Monoclinic YSc2Co2Zn4 from first principles

This crystal was derived from Y3Co2In4 (P-6; itself a constructed crystal) by replacing In by Zn, then replacing 66.7% of the Y by Sc in an ordered pattern.

r2SCAN: meta-GGA DFT (our DFT code), gave the structure
HSE06: hybrid DFT (our DFT code), relaxed for itself
PBEsol: plane-wave DFT (our DFT code), relaxed for itself
SevenNet-l3i5: machine-learned potential, relaxed for itself

Computing times, on virtual CPUs of a shared AMD EPYC server
Method | k-points | One run
r2SCAN (our DFT code) | 5×5×8 | 1.9 min on 1 CPU
PBEsol (our DFT code) | 5×5×8 | 66 s on 1 CPU
rMS-RPBEl (VASP) | 5×5×8 | not given
HSE06 (our DFT code) | 5×5×8 | 78 s on 6 CPUs
SevenNet-l3i5 | n/a | under 1 s on 1 CPU
One run is the wall time to compute the 9-atom cell from scratch, at fixed geometry with those k-points, plus any analysis of its bands, orbitals and charges, which differs between methods.

The properties listed below are for a state with no moment on Co. HSE06 tends to make a metal's bands too wide and its moments too large, so a GGA is often nearer to measurement. The density of states is a broadened average over interpolated bands, and can be 20% or more from the value at the Fermi level itself.

The crystal is monoclinic (Pm). Its primitive cell in POSCAR format:
YSc2Co2Zn4
1.0
6.8673 0.0072 0
-3.4274 5.8787 0
0 0 3.705
Co Sc Y Zn
2 2 1 4
Direct
0.9965 0.0058 0
0.35 0.6747 0.5
0.5962 0.9756 0
0.3856 0.4146 0
0.0213 0.6053 0
0.6482 0.3183 0.5
0.2431 0.002 0.5
0.0077 0.2451 0.5
0.7513 0.7584 0.5

Property | r2SCAN | HSE06 | PBEsol | SevenNet-l3i5
Formation energy (eV/atom) | −0.242 | −0.132 | −0.302 | −0.338
Volume per atom (Å³) | 16.63 | 16.95 | 16.22 | 16.87
Bulk modulus (GPa) | 95 | n/a | 98 | 86
Density of states within 0.4 eV of E_F (states/eV per atom) | 0.75 | 0.52 | 0.78 | n/a
Shear modulus (GPa) | 31 | n/a | 32 | 18
Debye temperature from elasticity (K) | 295 | n/a | 296 | 228

It has no band gap in r2SCAN. It has none in HSE06 either.

At 0 K, PBEsol finds no imaginary vibration at the zone centre.